Relaxed surfaces of Cr3Co2SiC (Fd-3m)

Miller indices refer to the conventional cell with roughly a = 10.4 Å. A slab's termination, or an adsorbate's site, needn't be the most stable one. Unless it was free, the lattice is the bulk crystal's, which may come from another functional.

A (111) slab (8 C, 16 Co, 24 Cr and 8 Si atoms, net moment 17.7 μB), relaxed in PBEsol with the first 21 atoms held:
56
Lattice="7.3553 0 0 -3.6777 6.3699 0 0 0 24.9382" pbc="T T F"
Si 1.839 1.062 10.529
C 5.517 1.062 10.529
Si 0 4.247 10.529
Si 3.678 4.247 10.529
Co -1.839 5.308 11.316
Cr 4.124 0.257 11.644
Cr 6.909 0.257 11.644
Cr 5.517 2.67 11.644
Co 0.584 2.46 11.793
Co 3.094 2.46 11.793
Co 1.839 4.634 11.793
Cr 1.839 0.547 13.146
Cr -0.446 4.504 13.146
Cr 4.124 4.504 13.146
C 0 0 13.532
C 3.678 0 13.532
C -1.839 3.185 13.532
Si 1.839 3.185 13.532
Cr -0.446 1.866 13.919
Cr 4.124 1.866 13.919
Cr 1.839 5.823 13.919
Cr 4.232 0.32 7.444
Cr 6.801 0.32 7.444
C 0.065 2.161 7.367
C 3.612 2.161 7.367
Cr 5.517 2.545 7.444
C 1.839 5.233 7.367
Si -1.839 5.308 7.394
Cr 1.839 1.584 7.939
Cr 0.452 3.985 7.939
Cr 3.225 3.985 7.939
Co -1.839 3.909 9.256
Co -3.05 6.008 9.256
Co -0.627 6.008 9.256
Cr -0.494 1.838 9.368
Cr 4.171 1.838 9.368
Cr 1.839 5.878 9.368
Co 1.839 3.185 9.716
Co 1.839 1.75 15.289
Co 0.596 3.903 15.289
Co 3.082 3.903 15.289
Cr -1.839 3.662 15.415
Cr -3.264 6.131 15.415
Cr -0.413 6.131 15.415
Co 5.517 1.062 15.802
C -1.839 5.308 16.486
Si -0.01 2.118 16.576
Si 3.687 2.118 16.576
Si 1.839 5.32 16.576
Cr 1.839 0.569 17.44
Co 1.839 3.185 17.377
Cr -0.427 4.493 17.44
Cr 4.105 4.493 17.44
Co 4.198 0.3 17.808
Co 6.835 0.3 17.808
Co 5.517 2.584 17.808

A (110) slab (12 C, 24 Co, 36 Cr and 12 Si atoms, net moment 35 μB), relaxed in PBEsol with the first 28 atoms held:
84
Lattice="7.3553 0 0 0 10.402 0 0 0 24.0579" pbc="T T F"
Co 5.517 0.413 10.818
Co 1.839 9.989 10.818
Cr 0.446 3.901 10.956
Cr 3.232 3.901 10.956
Cr 4.124 6.501 10.956
Cr 6.909 6.501 10.956
C 1.839 2.601 11.401
Si 5.517 2.601 11.401
Si 1.839 7.802 11.401
C 5.517 7.802 11.401
Cr 0.446 1.3 11.847
Cr 3.232 1.3 11.847
Cr 4.124 9.102 11.847
Cr 6.909 9.102 11.847
Co 5.517 4.788 11.985
Co 1.839 5.614 11.985
C 0 0 13.24
C 3.678 0 13.24
Cr 5.517 0.67 13.24
Co 4.261 3.013 13.24
Co 6.772 3.013 13.24
Cr 1.839 3.27 13.24
Si 0 5.201 13.24
Si 3.678 5.201 13.24
Cr 5.517 7.132 13.24
Co 0.584 7.389 13.24
Co 3.094 7.389 13.24
Cr 1.839 9.732 13.24
Co 5.517 4.905 7.12
Co 1.839 5.497 7.12
Cr 0.455 1.368 7.531
Cr 3.222 1.368 7.531
C 1.839 2.733 7.493
C 5.517 7.669 7.493
Cr 4.133 9.034 7.531
Cr 6.9 9.034 7.531
Si 5.517 2.711 7.638
Si 1.839 7.691 7.638
Co 5.517 0.454 8.196
Cr 0.48 3.922 8.247
Cr 3.198 3.922 8.247
Cr 4.157 6.48 8.247
Cr 6.876 6.48 8.247
Co 1.839 9.948 8.196
Cr 1.839 1.943 9.53
Co 4.289 2.198 9.537
Co 6.744 2.198 9.537
Cr 5.517 4.513 9.541
Cr 1.839 5.889 9.541
Co 0.611 8.204 9.537
Co 3.066 8.204 9.537
Cr 5.517 8.459 9.53
Si 0 0 9.6
Si 3.678 0 9.6
C 0 5.201 9.613
C 3.678 5.201 9.613
Co 5.517 4.799 14.477
Co 1.839 5.603 14.477
Cr 0.423 1.279 14.639
Cr 3.255 1.279 14.639
Cr 4.1 9.123 14.639
Cr 6.933 9.123 14.639
C 1.839 2.587 15.059
Si 5.517 2.628 15.099
Si 1.839 7.774 15.099
C 5.517 7.816 15.059
Cr 0.465 3.884 15.527
Cr 3.213 3.884 15.527
Cr 4.142 6.518 15.527
Cr 6.891 6.518 15.527
Co 5.517 0.475 15.738
Co 1.839 9.927 15.738
Cr 1.839 1.755 16.748
Cr 5.517 8.647 16.748
Cr 5.517 4.64 16.759
Cr 1.839 5.762 16.759
Si 0 0 16.945
Si 3.678 0 16.945
Co 4.246 2.253 16.943
Co 6.787 2.253 16.943
C 0 5.201 16.905
C 3.678 5.201 16.905
Co 0.568 8.149 16.943
Co 3.11 8.149 16.943

A (311) slab (16 C, 32 Co, 48 Cr and 16 Si atoms, net moment 32.7 μB), relaxed in PBEsol with the first 41 atoms held:
112
Lattice="7.3553 0 0 -3.6777 12.1975 0 0 0 26.7715" pbc="T T F"
Co -0.584 2.394 11.293
Co 4.261 2.394 11.293
Cr 0.446 4.839 11.464
Cr 3.232 4.839 11.464
Cr -1.839 6.368 11.488
Co 1.839 9.02 11.542
Cr 0.446 0.403 12.248
Cr 3.232 0.403 12.248
Co -1.839 8.668 12.288
C 1.839 3.881 12.45
Si 5.517 3.881 12.45
Si 0 9.98 12.45
Si 3.678 9.98 12.45
Co 1.839 11.291 12.612
Cr 0.446 7.359 12.652
Cr 3.232 7.359 12.652
Cr 5.517 1.394 13.413
Cr 0.446 2.923 13.436
Cr 3.232 2.923 13.436
Co -1.839 10.939 13.359
Co -0.584 5.368 13.608
Co 4.261 5.368 13.608
Cr 1.839 5.259 13.84
C 0 1.109 14.018
C 3.678 1.109 14.018
Si -1.839 7.208 14.018
C 1.839 7.208 14.018
Cr 1.839 9.156 14.197
Co -0.584 9.047 14.429
Co 4.261 9.047 14.429
Cr 1.839 0.823 14.624
Cr 0.446 11.492 14.601
Cr 3.232 11.492 14.601
Co 5.517 3.476 14.678
Co 1.839 3.124 15.425
Cr 0.446 7.056 15.385
Cr 3.232 7.056 15.385
Si 0 4.435 15.587
Si 3.678 4.435 15.587
Si -1.839 10.534 15.587
C 1.839 10.534 15.587
Cr -0.369 1.83 7.354
Cr 4.046 1.83 7.354
Co 0.527 4.273 7.38
Co 3.151 4.273 7.38
Cr 1.839 0.23 7.598
C 0.083 12.103 7.621
C 3.595 12.103 7.621
C 5.517 6.006 7.7
Cr 5.517 4.157 7.802
Si 1.839 6.194 7.764
Co 1.839 2.459 8.132
Co 0.571 8.053 8.12
Co 3.107 8.053 8.12
Cr -1.839 7.824 8.205
Cr -0.483 10.433 8.449
Cr 4.161 10.433 8.449
Cr 1.839 11.942 8.392
Cr -0.382 5.986 9.068
Cr 4.059 5.986 9.068
Co 5.517 2.022 9.161
Si 1.839 9.513 9.191
C -1.839 9.405 9.347
Si 0.053 3.315 9.364
Si 3.625 3.315 9.364
Co 1.839 4.661 9.45
Cr 0.484 0.687 9.501
Cr 3.194 0.687 9.501
Co 5.517 4.297 10.2
Cr 1.839 6.974 10.246
Cr -0.412 8.462 10.313
Cr 4.09 8.462 10.313
Co 0.596 10.908 10.482
Co 3.082 10.908 10.482
Cr -1.839 10.822 10.696
C 1.839 0.574 10.891
Si 5.517 0.554 10.896
C 0.006 6.648 10.875
C 3.672 6.648 10.875
Cr 1.839 2.52 11.052
Co 5.517 5.763 15.748
Cr -0.415 1.834 15.767
Cr 4.093 1.834 15.767
Co 1.839 5.375 16.428
Cr -1.839 8.095 16.487
Cr 0.453 9.6 16.594
Cr 3.225 9.6 16.594
Co -3.091 12.027 16.772
Co -0.586 12.027 16.772
Cr 1.839 11.892 16.975
Si 1.839 1.705 17.121
C 5.517 1.681 17.095
C -0.044 7.743 17.147
C 3.722 7.743 17.147
Cr 5.517 3.636 17.253
Cr 1.839 7.541 17.573
Co 0.576 3.537 17.692
Co 3.101 3.537 17.692
Cr -0.38 5.902 17.701
Cr 4.058 5.902 17.701
Co -1.839 10.177 17.938
Cr -0.397 1.451 18.296
Cr 4.075 1.451 18.296
C 5.517 5.063 18.441
Si 1.839 5.291 18.649
Co 1.839 9.8 18.675
Cr -0.288 8.644 18.801
Cr 3.966 8.644 18.801
Si 0.036 11.144 18.812
Si 3.642 11.144 18.812
Co 1.839 0.309 18.868
Co 5.517 0.075 19.548

A (100) slab (8 C, 16 Co, 24 Cr and 8 Si atoms, net moment 11.9 μB), relaxed in PBEsol:
56
Lattice="7.3553 0 0 0 7.3553 0 0 0 24.682" pbc="T T F"
Cr 7.087 1.422 7.531
Cr 3.946 5.933 7.531
Co 1.711 2.438 7.961
Co 1.967 4.917 7.961
Cr 1.839 0 8.245
C 3.784 0.206 8.373
Si 3.648 3.56 8.375
Si 0.03 3.795 8.375
C 7.249 7.149 8.373
Co 5.565 2.426 8.77
Co 5.468 4.929 8.77
Cr 5.517 0 9.219
Cr 3.239 1.454 9.712
Cr 0.438 5.901 9.712
Cr 0.439 1.381 9.767
Cr 3.239 5.974 9.767
Cr 1.839 3.678 10.347
Co 4.253 3.681 10.599
Co 6.78 3.674 10.599
Si 5.51 1.854 11.011
Si 5.523 5.501 11.011
C 1.848 1.841 11.057
C 1.83 5.515 11.057
Co 4.261 0.002 11.469
Co 6.772 7.353 11.469
Cr 1.839 0 11.74
Cr 0.44 2.268 12.348
Cr 3.249 2.278 12.334
Cr 0.429 5.077 12.334
Cr 3.238 5.088 12.348
Cr 5.517 3.678 12.942
Co 5.519 1.256 13.213
Co 5.514 6.1 13.213
C 0.002 3.669 13.625
C 3.676 3.686 13.625
Si 0.015 0.006 13.671
Si 3.663 7.349 13.671
Co 1.843 1.263 14.083
Co 1.835 6.092 14.083
Cr 1.839 3.678 14.335
Cr 4.136 2.277 14.915
Cr 6.897 5.078 14.915
Cr 6.97 2.277 14.97
Cr 4.063 5.078 14.97
Cr 5.517 0 15.463
Co 3.09 0.049 15.912
Co 0.587 7.307 15.912
C 5.723 1.733 16.309
Si 1.721 1.869 16.307
Si 1.956 5.486 16.307
C 5.31 5.623 16.309
Cr 5.517 3.678 16.437
Co 3.078 3.55 16.721
Co 0.599 3.806 16.721
Cr 4.095 1.57 17.151
Cr 6.938 5.785 17.151
